Relaxed point defects in Zn2CdMgSe4 (I-4)

Each is one defect in a periodic cell, named by the atoms that it adds and removes. Nearby atoms may have rearranged, and its site needn't be the most stable one. Unless it was free, the lattice is the bulk crystal's, which may come from another functional.

Zn in place of one Se atom (Cd6Mg6Se23Zn13, charge +4), relaxed in r2SCAN+rVV10:
48
Lattice="2.9256 -8.7769 -5.7712 2.9256 8.7769 -5.7712 8.7769 -2.9256 5.7712" pbc="T T T"
Zn 5.916 -2.844 -8.641
Se 4.302 -1.625 -7.297
Se 7.418 1.68 -7.288
Se 4.433 4.272 -7.283
Se 7.29 -4.217 -7.155
Se 10.236 -1.503 -7.216
Cd 5.888 0.016 -6.163
Zn 9.004 -3.081 -5.963
Cd 5.802 -5.862 -5.72
Zn 2.957 -2.924 -5.734
Zn 14.607 -2.911 -5.75
Zn 8.773 2.911 -5.722
Cd 5.789 5.794 -5.679
Se 7.475 -7.284 -4.281
Se 4.28 -4.321 -4.274
Se 7.36 -1.455 -4.26
Se 13.29 -1.509 -4.266
Se 4.28 1.449 -4.304
Se 10.137 1.542 -4.251
Se 7.512 4.408 -4.264
Se 4.301 7.401 -4.291
Se 10.063 -4.298 -4.207
Zn 5.626 -0.188 -3.264
Zn 9.16 -0.278 -3.175
Mg 5.533 3.356 -3.2
Zn 2.958 -5.862 -2.958
Mg 5.88 -8.727 -2.876
Zn 8.835 -5.908 -2.796
Mg 5.922 -3.143 -2.793
Mg 11.704 -2.862 -2.833
Zn 2.725 0.036 -2.833
Zn 8.793 5.897 -2.778
Se 4.489 -1.313 -1.472
Se 10.288 4.512 -1.459
Se 10.337 -7.176 -1.431
Se 7.343 -4.61 -1.392
Se 10.229 -1.36 -1.381
Se 1.395 1.367 -1.412
Zn 11.581 0.225 -0.218
Cd 8.852 -8.729 0.041
Cd 8.759 -3.014 0.07
Zn 5.587 -0.3 0.421
Cd 9.105 3.266 0.434
Se 10.404 -4.44 1.502
Se 10.467 1.385 1.546
Se 7.263 -1.463 1.554
Mg 8.819 -5.83 2.927
Mg 8.79 0.031 2.941

Zn in place of one Se atom (Cd6Mg6Se23Zn13, charge -2), loosely relaxed in r2SCAN+rVV10:
48
Lattice="2.9256 -8.7769 -5.7712 2.9256 8.7769 -5.7712 8.7769 -2.9256 5.7712" pbc="T T T"
Zn 5.764 -3.02 -8.777
Mg 8.681 -0.069 -8.573
Zn 5.839 2.916 -8.64
Se 7.308 -4.266 -7.309
Se 10.227 -1.652 -7.295
Se 4.418 -1.66 -7.226
Se 7.295 1.568 -7.187
Se 4.306 4.199 -7.236
Cd 5.788 -5.756 -5.771
Zn 8.774 -3.008 -5.809
Cd 5.839 -0.037 -5.663
Zn 2.964 2.857 -5.654
Zn 8.764 2.889 -5.697
Cd 5.829 5.652 -5.658
Se 10.121 -4.387 -4.298
Se 4.207 -4.291 -4.254
Se 7.519 -1.569 -4.336
Se 13.339 -1.522 -4.332
Se 10.196 1.42 -4.336
Se 4.241 7.318 -4.316
Se 7.218 -7.286 -4.16
Se 4.376 1.515 -4.125
Se 7.417 4.208 -4.144
Mg 11.81 -3.069 -2.954
Zn 8.725 -5.792 -2.887
Mg 5.848 -2.833 -2.859
Zn 2.889 -0.029 -2.923
Zn 8.966 -0.138 -2.781
Mg 5.994 2.705 -2.334
Se 1.426 1.436 -1.565
Se 10.39 4.638 -1.584
Se 10.278 -7.182 -1.544
Se 4.195 -1.467 -1.45
Se 7.206 -4.493 -1.436
Se 10.542 -1.53 -1.44
Zn 7.42 0.764 -1.362
Cd 8.451 2.998 -0.622
Zn 5.371 0.423 -0.318
Cd 8.819 -8.822 -0.083
Cd 8.705 -2.8 -0.051
Zn 0.088 0.043 -0.067
Zn 11.653 -5.834 -0.021
Se 7.04 -1.234 1.264
Se 10.254 1.502 1.254
Se 10.293 -4.393 1.406
Zn 5.931 -2.873 2.731
Mg 8.74 0.043 2.704
Mg 8.786 -5.87 2.872

Zn in place of one Se atom (Cd6Mg6Se23Zn13, charge -4), loosely relaxed in r2SCAN+rVV10:
48
Lattice="2.9256 -8.7769 -5.7712 2.9256 8.7769 -5.7712 8.7769 -2.9256 5.7712" pbc="T T T"
Zn 5.785 -2.979 -8.768
Mg 8.723 -0.086 -8.574
Se 7.28 -4.288 -7.346
Se 10.234 -1.681 -7.253
Se 4.339 4.249 -7.279
Se 4.389 -1.602 -7.232
Se 7.33 1.588 -7.221
Zn 8.758 -3.069 -5.841
Cd 5.937 -5.848 -5.704
Zn 2.94 -2.895 -5.723
Cd 5.834 0.017 -5.67
Zn 8.778 2.957 -5.737
Se 7.491 -1.599 -4.44
Se 13.355 -1.534 -4.351
Se 10.173 1.495 -4.358
Se 4.236 1.627 -4.356
Se 7.396 4.425 -4.39
Se 10.118 -4.384 -4.275
Se 4.312 7.293 -4.326
Se 4.312 -4.295 -4.228
Se 7.369 -7.313 -4.038
Mg 11.775 -3.007 -2.951
Zn 2.917 -5.842 -2.892
Zn 3.006 0.089 -2.887
Mg 11.69 2.942 -2.868
Zn 8.75 -5.722 -2.785
Mg 5.854 -2.716 -2.823
Zn 8.755 0.026 -2.804
Mg 5.986 2.931 -2.818
Zn 8.836 5.602 -2.78
Zn 6.801 0.727 -1.831
Se 10.411 -1.419 -1.572
Se 10.311 -7.16 -1.461
Se 7.241 -4.383 -1.404
Se 4.723 -0.873 -1.449
Se 1.465 1.381 -1.438
Se 10.197 4.264 -1.293
Cd 7.92 2.561 -0.5
Cd 3.09 -2.727 -0.339
Cd 8.798 -8.809 -0.037
Cd 8.827 -2.769 0.011
Zn 11.605 0.059 -0.026
Zn 6.426 0.477 0.506
Se 10.221 1.53 1.337
Se 10.382 -4.37 1.512
Se 7.236 -1.565 1.737
Mg 8.861 0.048 2.864
Zn 8.806 -3.037 5.68

Zn in place of one Se atom (Cd6Mg6Se23Zn13, charge +3, atomic moments summing to 0.5 μB), relaxed in r2SCAN+rVV10:
48
Lattice="2.9256 -8.7769 -5.7712 2.9256 8.7769 -5.7712 8.7769 -2.9256 5.7712" pbc="T T T"
Zn 5.909 -2.9 -8.662
Se 4.312 -1.635 -7.31
Se 7.365 1.63 -7.264
Se 4.401 4.259 -7.268
Se 7.339 -4.253 -7.21
Se 10.215 -1.526 -7.232
Cd 5.825 -0.006 -6.011
Zn 8.873 -2.967 -5.879
Zn 2.926 -8.748 -5.757
Cd 5.806 -5.847 -5.775
Zn 2.944 -2.929 -5.757
Zn 8.769 2.917 -5.774
Cd 5.801 5.794 -5.698
Se 7.437 -7.289 -4.289
Se 4.25 -4.358 -4.296
Se 7.355 -1.48 -4.294
Se 13.273 -1.519 -4.276
Se 4.296 1.442 -4.293
Se 10.113 1.536 -4.276
Se 7.511 4.395 -4.287
Se 4.289 7.383 -4.302
Se 10.055 -4.304 -4.247
Zn 9.038 -0.202 -3.116
Mg 5.76 3.128 -3.024
Mg 5.853 -8.739 -2.873
Zn 2.93 -5.878 -2.931
Mg 5.874 -3.084 -2.864
Zn 2.803 0.012 -2.882
Mg 11.73 2.924 -2.858
Zn 8.816 -5.888 -2.83
Mg 11.676 -2.875 -2.835
Zn 6.076 0.212 -2.827
Zn 8.782 5.893 -2.812
Se 4.493 -1.303 -1.527
Se 1.414 1.345 -1.462
Se 10.301 4.532 -1.485
Se 10.298 -7.182 -1.447
Se 7.306 -4.572 -1.449
Se 10.222 -1.329 -1.394
Zn 11.687 0.098 -0.089
Cd 8.817 -8.753 0.03
Cd 8.751 -3.003 0.038
Zn 5.574 -0.271 0.359
Cd 9.082 3.257 0.371
Se 10.382 -4.447 1.483
Se 7.239 -1.446 1.522
Se 10.426 1.385 1.516
Mg 8.779 0.027 2.93

Zn in place of one Se atom (Cd6Mg6Se23Zn13, charge -1, atomic moments summing to 0.5 μB), relaxed in r2SCAN+rVV10:
48
Lattice="2.9256 -8.7769 -5.7712 2.9256 8.7769 -5.7712 8.7769 -2.9256 5.7712" pbc="T T T"
Zn 5.824 -2.987 -8.697
Mg 8.678 -0.049 -8.59
Zn 5.815 2.917 -8.639
Se 10.205 -1.624 -7.284
Se 7.334 -4.248 -7.224
Se 4.402 -1.633 -7.227
Se 7.29 1.58 -7.198
Se 4.29 4.209 -7.231
Cd 5.744 -5.76 -5.77
Zn 8.805 -2.962 -5.738
Cd 5.871 -0.053 -5.682
Zn 2.956 2.83 -5.695
Zn 8.752 2.912 -5.736
Cd 5.817 5.643 -5.637
Se 10.184 -4.47 -4.405
Se 10.228 1.485 -4.378
Se 4.186 -4.29 -4.255
Se 13.315 -1.524 -4.322
Se 4.238 7.316 -4.314
Se 7.216 -7.289 -4.199
Se 7.551 -1.49 -4.24
Se 4.326 1.463 -4.176
Se 7.403 4.175 -4.117
Mg 11.762 -3.066 -2.97
Zn 8.746 -5.809 -2.948
Mg 5.845 -2.852 -2.878
Zn 2.862 -0.059 -2.916
Zn 9.044 0.046 -2.797
Mg 5.851 2.69 -2.456
Se 10.275 -7.175 -1.564
Se 1.409 1.398 -1.551
Se 10.356 4.638 -1.598
Se 7.222 -4.512 -1.487
Se 4.202 -1.484 -1.453
Se 10.45 -1.492 -1.476
Zn 7.397 0.859 -1.308
Zn 5.312 0.417 -0.355
Cd 8.806 2.816 -0.449
Cd 8.837 -8.818 -0.096
Zn 11.654 -5.841 -0.035
Cd 8.677 -2.834 -0.046
Zn 0.057 0.031 -0.046
Se 7.028 -1.235 1.24
Se 10.292 -4.39 1.382
Se 10.348 1.436 1.383
Zn 5.871 -2.86 2.737
Mg 8.715 -0.001 2.733
Mg 8.81 -5.841 2.864

Zn in place of one Se atom (Cd6Mg6Se23Zn13, charge -3, atomic moments summing to 0.5 μB), loosely relaxed in r2SCAN+rVV10:
48
Lattice="2.9256 -8.7769 -5.7712 2.9256 8.7769 -5.7712 8.7769 -2.9256 5.7712" pbc="T T T"
Zn 5.766 -3.004 -8.761
Mg 8.735 -0.076 -8.546
Se 7.317 -4.332 -7.394
Se 4.365 -1.595 -7.26
Se 4.359 4.27 -7.276
Se 10.245 -1.682 -7.25
Se 7.331 1.607 -7.219
Zn 8.776 -3.106 -5.876
Cd 5.968 -5.847 -5.728
Zn 2.94 -2.882 -5.73
Cd 5.804 0.025 -5.72
Se 7.467 -1.617 -4.521
Se 10.183 1.507 -4.381
Se 7.445 4.436 -4.373
Se 4.325 -4.301 -4.267
Se 13.35 -1.513 -4.325
Se 4.266 1.603 -4.311
Se 4.288 7.317 -4.275
Se 10.113 -4.356 -4.248
Se 7.364 -7.298 -4.025
Zn 8.678 0.037 -3.029
Zn 2.944 -5.822 -2.906
Mg 11.732 -2.94 -2.914
Mg 5.874 -2.742 -2.867
Zn 2.995 0.048 -2.881
Zn 8.759 -5.715 -2.775
Mg 6.1 2.881 -2.823
Zn 8.877 5.64 -2.758
Zn 6.874 0.634 -1.726
Se 10.346 -1.308 -1.582
Se 10.32 -7.151 -1.464
Se 7.255 -4.365 -1.411
Se 4.562 -1.099 -1.424
Se 1.486 1.369 -1.421
Se 10.246 4.304 -1.285
Cd 7.908 2.641 -0.489
Cd 2.991 -2.796 -0.174
Cd 8.822 -8.812 -0.053
Zn 0.033 -0.077 -0.06
Zn 5.866 -5.805 0.009
Cd 8.816 -2.731 -0.007
Zn 11.634 0.057 0.005
Zn 6.328 0.422 0.525
Se 10.205 1.525 1.32
Se 10.365 -4.356 1.479
Se 7.262 -1.538 1.752
Mg 8.768 -5.815 2.899
Mg 8.892 0.048 2.898

One interstitial Zn atom (Cd12Mg12Se48Zn25, charge +2), loosely relaxed in r2SCAN+rVV10:
97
Lattice="-8.7769 -8.7769 -5.7712 8.7769 -8.7769 -5.7712 5.8513 -5.8513 11.5424" pbc="T T T"
Se -1.315 -16.081 -10.092
Zn 0 -14.586 -8.666
Se 1.514 -15.935 -7.28
Se -1.497 -13.273 -7.258
Se 4.321 -13.321 -7.305
Cd 5.853 -11.684 -6.035
Zn -2.922 -14.577 -5.773
Zn 2.927 -14.62 -5.775
Cd -5.817 -11.681 -5.797
Cd -0.028 -11.681 -5.768
Cd 0.108 -17.413 -5.661
Se 1.591 -19.068 -4.302
Se 4.238 -16.073 -4.324
Se -4.257 -13.175 -4.295
Se 1.572 -13.204 -4.316
Se 7.393 -13.16 -4.267
Se -1.599 -10.178 -4.296
Se 4.316 -10.212 -4.272
Se -4.259 -7.343 -4.316
Se 1.604 -7.344 -4.281
Zn 5.846 -11.676 -2.991
Zn 2.926 -17.566 -2.892
Mg 5.843 -14.774 -2.873
Mg -0.032 -14.6 -2.887
Zn -2.927 -11.676 -2.893
Zn 2.781 -11.68 -2.89
Zn 8.928 -11.673 -2.876
Mg -5.831 -8.76 -2.9
Mg -0.018 -8.759 -2.896
Mg 5.852 -8.593 -2.868
Zn -2.914 -5.857 -2.937
Zn 2.919 -5.804 -2.897
Se 4.431 -18.874 -1.494
Se 1.406 -16.218 -1.525
Se -1.429 -13.007 -1.484
Se 4.429 -13.036 -1.479
Se -4.427 -10.35 -1.49
Se 1.406 -10.322 -1.458
Se 7.266 -10.34 -1.47
Se -1.445 -7.173 -1.483
Se 1.413 -4.471 -1.488
Se 7.308 -16.241 -1.449
Se 4.387 -7.12 -1.446
Zn 0.057 -5.903 -0.09
Cd 2.925 -20.419 0.003
Zn 5.849 -17.566 -0.008
Zn -0.007 -17.538 -0.01
Cd -2.921 -14.606 -0.015
Cd 8.791 -14.628 0.014
Zn -5.813 -11.683 -0.003
Zn -0.015 -11.694 -0.001
Cd -2.92 -8.793 -0.007
Cd 2.897 -8.725 0.024
Cd 2.817 -14.743 0.095
Zn 5.843 -11.691 0.138
Se 1.357 -1.396 1.447
Se 7.187 -18.969 1.462
Se -1.317 -16.097 1.451
Se 4.543 -16.124 1.474
Se 10.386 -16.117 1.483
Se 1.344 -13.093 1.472
Se 7.205 -13.136 1.501
Se -1.325 -10.267 1.477
Se 4.489 -10.236 1.492
Se 7.151 -7.259 1.48
Se 1.304 -7.228 1.504
Mg 8.773 -17.543 2.846
Zn 11.719 -14.597 2.849
Mg 2.932 -17.536 2.884
Zn 0.003 -14.609 2.873
Zn 5.842 -14.617 2.904
Mg -2.914 -11.689 2.882
Mg 2.937 -11.697 2.904
Mg 8.778 -11.686 2.895
Zn 0.012 -8.795 2.893
Zn 5.848 -8.772 2.918
Mg 2.949 -5.83 2.883
Se 7.358 -15.975 4.289
Se 1.512 -15.937 4.269
Se -1.484 -13.271 4.281
Se 4.36 -13.286 4.301
Se 10.242 -13.262 4.283
Se 1.519 -10.1 4.293
Se 7.357 -10.107 4.297
Se 4.35 -7.426 4.297
Se 1.524 -4.262 4.319
Zn 8.685 -14.487 5.64
Zn -2.9 -14.582 5.76
Zn 2.922 -14.618 5.762
Cd 0.008 -11.684 5.757
Cd 5.854 -11.692 5.77
Zn 2.931 -8.765 5.769
Se 4.27 -10.188 7.241
Se 10.105 -10.165 7.248
Se 4.277 -4.325 7.239
Mg 5.87 -8.748 8.605
Se 4.479 -7.128 10.017

One Cd vacancy (Cd11Mg12Se48Zn24, charge -2), relaxed in r2SCAN+rVV10:
95
Lattice="-8.7769 -8.7769 -5.7712 8.7769 -8.7769 -5.7712 5.8513 -5.8513 11.5424" pbc="T T T"
Zn 0.003 -17.553 -11.515
Se -1.322 -16.127 -10.047
Zn 0.093 -14.699 -8.569
Se -1.498 -13.308 -7.25
Se 4.347 -13.295 -7.236
Se 1.359 -16.086 -7.098
Zn 2.846 -14.708 -5.847
Cd 0.006 -11.738 -5.768
Cd 5.846 -11.708 -5.75
Zn -2.933 -8.773 -5.753
Zn -2.832 -14.712 -5.688
Cd -5.845 -11.694 -5.726
Se 1.472 -18.91 -4.454
Se 4.252 -16.046 -4.29
Se -4.237 -13.219 -4.295
Se 1.606 -13.217 -4.293
Se 7.454 -13.193 -4.276
Se -1.583 -10.206 -4.291
Se 4.289 -10.171 -4.271
Se -4.279 -7.37 -4.264
Se 1.596 -7.345 -4.288
Zn 2.864 -17.651 -2.984
Mg -0.046 -14.723 -2.988
Mg 5.84 -14.627 -2.901
Zn -2.932 -11.709 -2.867
Zn 2.937 -11.711 -2.907
Mg 0.005 -8.777 -2.883
Zn 2.949 -5.856 -2.863
Zn -2.935 -5.85 -2.879
Zn 8.696 -11.625 -2.789
Mg 5.953 -8.835 -2.786
Mg -5.94 -8.721 -2.78
Se 4.425 -18.886 -1.488
Se 1.435 -16.236 -1.503
Se 7.283 -16.216 -1.478
Se -1.394 -13.066 -1.507
Se 4.446 -13.02 -1.478
Se -4.436 -10.378 -1.479
Se 1.437 -10.365 -1.476
Se -1.42 -7.187 -1.47
Se 4.455 -7.179 -1.475
Se 1.432 -4.507 -1.472
Se 7.43 -10.237 -1.322
Zn 5.94 -11.621 -0.079
Zn 0.014 -17.563 -0.028
Zn 5.852 -17.564 -0.004
Cd -2.927 -14.622 -0.019
Cd 2.933 -14.639 -0.044
Cd 8.781 -14.593 -0.009
Zn 0.004 -11.721 -0.018
Cd -2.964 -8.775 0
Cd 2.97 -8.779 0
Zn -0.002 -5.837 0.013
Zn 11.627 -11.628 0.073
Se 7.324 -7.428 1.327
Se 7.183 -18.98 1.487
Se -1.331 -16.135 1.468
Se 4.523 -16.126 1.478
Se 10.366 -16.125 1.476
Se 1.346 -13.135 1.473
Se 7.186 -13.114 1.477
Se -1.332 -10.285 1.463
Se 4.538 -10.288 1.481
Se 1.346 -7.28 1.472
Se 1.33 -1.422 1.5
Mg 8.848 -11.613 2.777
Zn 5.928 -8.69 2.795
Mg 2.946 -17.57 2.895
Mg 8.781 -17.56 2.888
Zn 0.006 -14.636 2.881
Zn 5.873 -14.617 2.88
Zn 11.705 -14.613 2.889
Mg -2.93 -11.707 2.885
Mg 2.945 -11.697 2.869
Zn 0 -8.779 2.878
Mg 2.933 -5.839 2.898
Se 1.509 -15.968 4.295
Se 7.362 -15.962 4.309
Se -1.494 -13.296 4.295
Se 4.348 -13.299 4.302
Se 10.187 -13.268 4.27
Se 1.502 -10.121 4.295
Se 7.365 -10.105 4.264
Se 4.361 -7.454 4.282
Se 1.514 -4.25 4.286
Cd 5.878 -11.686 5.745
Zn 8.803 -14.615 5.776
Cd 0.002 -11.705 5.794
Cd 11.723 -11.722 5.774
Zn 2.931 -8.767 5.766
Se 4.261 -10.206 7.247
Se 10.117 -10.202 7.247
Se 4.263 -4.348 7.238
Mg 5.852 -8.773 8.658
Se 4.427 -7.185 10.07
